Relaxed crystal structures

Nd2HgO4 (C2/m), relaxed in r2SCAN+rVV10:
{"group": "C2/m", "cell": {"a": 13.856, "b": 3.798, "c": 10.27, "beta": 121.34}, "sites": [["Nd", "4i", 0.1197, 0, 0.4586], ["Nd", "4i", 0.3395, 0, 0.2], ["Hg", "4i", 0.386, 0, 0.8391], ["O", "4i", 0.0809, 0, 0.6539], ["O", "4i", 0.269, 0, 0.3867], ["O", "4i", 0.2987, 0, 0.9428], ["O", "4i", 0.4637, 0, 0.7229]]}

Nd2O2(CN2) (P-3m1), relaxed in r2SCAN+rVV10:
{"group": "P-3m1", "cell": {"a": 3.889, "c": 8.325}, "sites": [["Nd", "2d", "1/3", "2/3", 0.181], ["O", "2d", "1/3", "2/3", 0.8966], ["N", "2c", 0, 0, 0.3524], ["C", "1b", 0, 0, 0.5]]}

KNdTiO4 (P4/nmm), relaxed in r2SCAN+rVV10:
{"group": "P4/nmm", "origin": 2, "cell": {"a": 3.796, "c": 13.302}, "sites": [["K", "2c", 0.25, 0.25, 0.5924], ["Nd", "2c", 0.25, 0.25, 0.8953], ["Ti", "2c", 0.25, 0.25, 0.2563], ["O", "4f", 0.75, 0.25, 0.2243], ["O", "2c", 0.25, 0.25, 0.0689], ["O", "2c", 0.25, 0.25, 0.3874]]}

CaNdAlO4 (P4/nmm), relaxed in r2SCAN+rVV10:
{"group": "P4/nmm", "origin": 2, "cell": {"a": 3.637, "c": 12.422}, "sites": [["Ca", "2c", 0.25, 0.25, 0.5986], ["Nd", "2c", 0.25, 0.25, 0.8854], ["Al", "2c", 0.25, 0.25, 0.2701], ["O", "4f", 0.75, 0.25, 0.2494], ["O", "2c", 0.25, 0.25, 0.0776], ["O", "2c", 0.25, 0.25, 0.4171]]}

Nd3CNCl2 (R3m), relaxed in r2SCAN+rVV10:
{"group": "R3m", "cell": {"a": 3.792, "c": 37.105}, "sites": [["Cl", "3a", 0, 0, 0], ["Nd", "3a", 0, 0, 0.7157], ["C", "3a", 0, 0, 0.4211], ["Nd", "3a", 0, 0, 0.1268], ["N", "3a", 0, 0, 0.8404], ["Nd", "3a", 0, 0, 0.5383], ["Cl", "3a", 0, 0, 0.2542]]}

Nd3CNCl2 (Cm), relaxed in r2SCAN+rVV10:
{"group": "Cm", "cell": {"a": 6.529, "b": 3.812, "c": 12.572, "beta": 99.94}, "sites": [["Cl", "2a", 0, 0, 0], ["Nd", "2a", 0.7032, 0, 0.147], ["C", "2a", 0.428, 0, 0.2634], ["Nd", "2a", 0.1044, 0, 0.3813], ["N", "2a", 0.8477, 0, 0.5218], ["Nd", "2a", 0.5402, 0, 0.6152], ["Cl", "2a", 0.2569, 0, 0.7627]]}

NdC4SeF (P1), relaxed in r2SCAN+rVV10:
{"group": "P1", "cell": {"a": 4.221, "b": 4.221, "c": 19.805, "alpha": 92.11, "beta": 85.76, "gamma": 120}, "sites": [["F", "1a", 0.03, 0.01, 0], ["Nd", "1a", 0.3485, 0.6766, 0.0427], ["F", "1a", 0.6844, 0.3433, 0.0353], ["Se", "1a", 0.9777, 0.0099, 0.1505], ["Nd", "1a", 0.6102, 0.3432, 0.249], ["F", "1a", 0.2759, 0.6765, 0.2517], ["Se", "1a", 0.9077, 0.0098, 0.3522], ["Nd", "1a", 0.2078, 0.6764, 0.4477], ["Se", "1a", 0.5156, 0.343, 0.5212], ["C", "1a", 0.1348, 0.0126, 0.6948], ["C", "1a", 0.4682, 0.0126, 0.6947], ["C", "1a", 0.8016, 0.346, 0.6947], ["C", "1a", 0.8016, 0.6794, 0.6947], ["C", "1a", 0.1348, 0.346, 0.6948], ["C", "1a", 0.4682, 0.6794, 0.6948], ["C", "1a", 0.412, 0.0106, 0.8634], ["C", "1a", 0.7448, 0.0106, 0.8635], ["C", "1a", 0.0786, 0.3444, 0.8634], ["C", "1a", 0.0786, 0.6772, 0.8635], ["C", "1a", 0.412, 0.3444, 0.8635], ["C", "1a", 0.7448, 0.6772, 0.8634]]}

Nd3C18Se2F5 (P1), relaxed in r2SCAN+rVV10:
{"group": "P1", "cell": {"a": 4.225, "b": 4.225, "c": 22.701, "alpha": 88.18, "beta": 93.7, "gamma": 120}, "sites": [["F", "1a", 0, 0, 0], ["F", "1a", 0.6777, 0.3334, 0.032], ["Nd", "1a", 0.3465, 0.6667, 0.0384], ["Se", "1a", 0.0458, 0.0004, 0.1322], ["Nd", "1a", 0.7431, 0.334, 0.2205], ["F", "1a", 0.4137, 0.6673, 0.2318], ["F", "1a", 0.0929, 0.0007, 0.2683], ["F", "1a", 0.7792, 0.3342, 0.3248], ["Nd", "1a", 0.1288, 0.0012, 0.3709], ["Se", "1a", 0.4843, 0.668, 0.4345], ["C", "1a", 0.5271, -0.0015, 0.5862], ["C", "1a", 0.8605, -0.0015, 0.5863], ["C", "1a", 0.1937, 0.3318, 0.5862], ["C", "1a", 0.5271, 0.3318, 0.5863], ["C", "1a", 0.1937, 0.6652, 0.5862], ["C", "1a", 0.8605, 0.6652, 0.5863], ["C", "1a", 0.9109, -0.0006, 0.7336], ["C", "1a", 0.2443, -0.0006, 0.7336], ["C", "1a", 0.5776, 0.3327, 0.7336], ["C", "1a", 0.9109, 0.3327, 0.7336], ["C", "1a", 0.5776, 0.666, 0.7337], ["C", "1a", 0.2443, 0.666, 0.7336], ["C", "1a", 0.2931, 0.0001, 0.8805], ["C", "1a", 0.6258, 0.0001, 0.8805], ["C", "1a", 0.9596, 0.3339, 0.8805], ["C", "1a", 0.2931, 0.3339, 0.8805], ["C", "1a", 0.9596, 0.6667, 0.8805], ["C", "1a", 0.6258, 0.6667, 0.8805]]}

NdC4SeI (P-3m1), relaxed in r2SCAN+rVV10:
{"group": "P-3m1", "cell": {"a": 4.893, "c": 14.599}, "sites": [["Nd", "2d", "1/3", "2/3", 0.3734], ["Se", "2d", "1/3", "2/3", 0.5749], ["I", "2c", 0, 0, 0.2447], ["C", "2d", "1/3", "2/3", 0], ["C", "6i", 0.1666, 0.8334, 0]]}

NdC4SeI (P-3m1), relaxed in r2SCAN:
{"group": "P-3m1", "cell": {"a": 4.898, "c": 15.168}, "sites": [["Nd", "2d", "1/3", "2/3", 0.3773], ["Se", "2d", "1/3", "2/3", 0.5722], ["I", "2c", 0, 0, 0.2518], ["C", "2d", "1/3", "2/3", 0], ["C", "6i", 0.1667, 0.8333, 0]]}

NdC4SeI (Pm), no spin, relaxed in r2SCAN+rVV10:
{"group": "Pm", "cell": {"a": 8.483, "b": 4.891, "c": 28.57, "beta": 89.6}, "sites": [["I", "1a", 0, 0, 0], ["I", "1b", 0.4875, 0.5, -0.0004], ["Nd", "1a", 0.3263, 0, 0.0639], ["Nd", "1b", 0.8274, 0.5, 0.0658], ["Se", "1a", 0.6587, 0, 0.0936], ["Se", "1b", 0.1586, 0.5, 0.0985], ["Se", "1b", 0.8084, 0.5, 0.1678], ["I", "1a", 0.3354, 0, 0.1754], ["Nd", "1a", 0.6951, 0, 0.2076], ["Nd", "1b", 0.1093, 0.5, 0.2091], ["Se", "1a", 0.9917, 0, 0.255], ["I", "1b", 0.5075, 0.5, 0.2684], ["I", "1a", 0.3334, 0, 0.3727], ["I", "1b", 0.8435, 0.5, 0.3721], ["Nd", "1a", 0.6711, 0, 0.4377], ["Nd", "1b", 0.1699, 0.5, 0.4384], ["Se", "1a", 0.0022, 0, 0.465], ["Se", "1b", 0.5038, 0.5, 0.464], ["Se", "1a", 0.668, 0, 0.5408], ["Se", "1b", 0.1686, 0.5, 0.5414], ["Nd", "1a", 0.0006, 0, 0.5676], ["Nd", "1b", 0.5011, 0.5, 0.5671], ["I", "1a", 0.3335, 0, 0.6332], ["I", "1b", 0.832, 0.5, 0.6333], ["C", "1a", -0.0018, 0, 0.758], ["C", "1a", 0.1649, 0, 0.7581], ["C", "1a", 0.4982, 0, 0.7581], ["C", "1a", 0.6648, 0, 0.7581], ["C", "1b", -0.0018, 0.5, 0.7581], ["C", "1b", 0.1649, 0.5, 0.7581], ["C", "1b", 0.4982, 0.5, 0.7581], ["C", "1b", 0.6649, 0.5, 0.7582], ["C", "2c", 0.2482, 0.25, 0.7581], ["C", "2c", 0.4148, 0.25, 0.7581], ["C", "2c", 0.7482, 0.25, 0.7582], ["C", "2c", 0.9148, 0.25, 0.7581], ["C", "1a", 0.1618, 0, 0.8752], ["C", "1a", 0.3284, 0, 0.8753], ["C", "1a", 0.6618, 0, 0.8754], ["C", "1a", 0.8284, 0, 0.8753], ["C", "1b", 0.1618, 0.5, 0.8752], ["C", "1b", 0.3284, 0.5, 0.8752], ["C", "1b", 0.6618, 0.5, 0.8753], ["C", "1b", 0.8284, 0.5, 0.8754], ["C", "2c", 0.0784, 0.25, 0.8752], ["C", "2c", 0.4118, 0.25, 0.8752], ["C", "2c", 0.5784, 0.25, 0.8753], ["C", "2c", 0.9118, 0.25, 0.8753]]}

NdC4SeBr (Pm), relaxed in r2SCAN+rVV10:
{"group": "Pm", "cell": {"a": 8.468, "b": 4.889, "c": 26.359, "beta": 89.88}, "sites": [["Br", "1a", 0, 0, 0], ["Br", "1b", 0.48, 0.5, -0.0006], ["Nd", "1a", 0.3236, 0, 0.0578], ["Nd", "1b", 0.8262, 0.5, 0.0579], ["Se", "1a", 0.6561, 0, 0.0869], ["Se", "1b", 0.159, 0.5, 0.0931], ["Se", "1b", 0.8102, 0.5, 0.1664], ["Br", "1a", 0.3321, 0, 0.1718], ["Nd", "1a", 0.6812, 0, 0.2043], ["Nd", "1b", 0.1232, 0.5, 0.2076], ["Se", "1a", 0.9906, 0, 0.2537], ["Br", "1b", 0.4873, 0.5, 0.2572], ["Br", "1a", 0.3251, 0, 0.359], ["Br", "1b", 0.8214, 0.5, 0.3594], ["Nd", "1a", 0.6562, 0, 0.418], ["Nd", "1b", 0.1564, 0.5, 0.4177], ["Se", "1a", -0.0101, 0, 0.4462], ["Se", "1b", 0.489, 0.5, 0.4466], ["Se", "1a", 0.6557, 0, 0.529], ["Se", "1b", 0.1554, 0.5, 0.5288], ["Nd", "1a", -0.0112, 0, 0.557], ["Nd", "1b", 0.4886, 0.5, 0.5571], ["Br", "1a", 0.3215, 0, 0.6162], ["Br", "1b", 0.8218, 0.5, 0.6162], ["C", "1a", 0.9893, 0, 0.7446], ["C", "1a", 0.156, 0, 0.7447], ["C", "1a", 0.4892, 0, 0.7446], ["C", "1a", 0.6559, 0, 0.7446], ["C", "1b", 0.9892, 0.5, 0.7447], ["C", "1b", 0.1559, 0.5, 0.7446], ["C", "1b", 0.4893, 0.5, 0.7445], ["C", "1b", 0.656, 0.5, 0.7447], ["C", "2c", 0.2393, 0.25, 0.7446], ["C", "2c", 0.4059, 0.2499, 0.7446], ["C", "2c", 0.7393, 0.25, 0.7447], ["C", "2c", 0.9059, 0.2501, 0.7447], ["C", "1a", 0.1551, 0, 0.8714], ["C", "1a", 0.3218, 0, 0.8715], ["C", "1a", 0.6552, 0, 0.8717], ["C", "1a", 0.8218, 0, 0.8717], ["C", "1b", 0.1552, 0.5, 0.8715], ["C", "1b", 0.3218, 0.5, 0.8713], ["C", "1b", 0.6551, 0.5, 0.8716], ["C", "1b", 0.8218, 0.5, 0.8718], ["C", "2c", 0.0718, 0.25, 0.8715], ["C", "2c", 0.4052, 0.2501, 0.8714], ["C", "2c", 0.5718, 0.25, 0.8715], ["C", "2c", 0.9052, 0.2499, 0.8716]]}
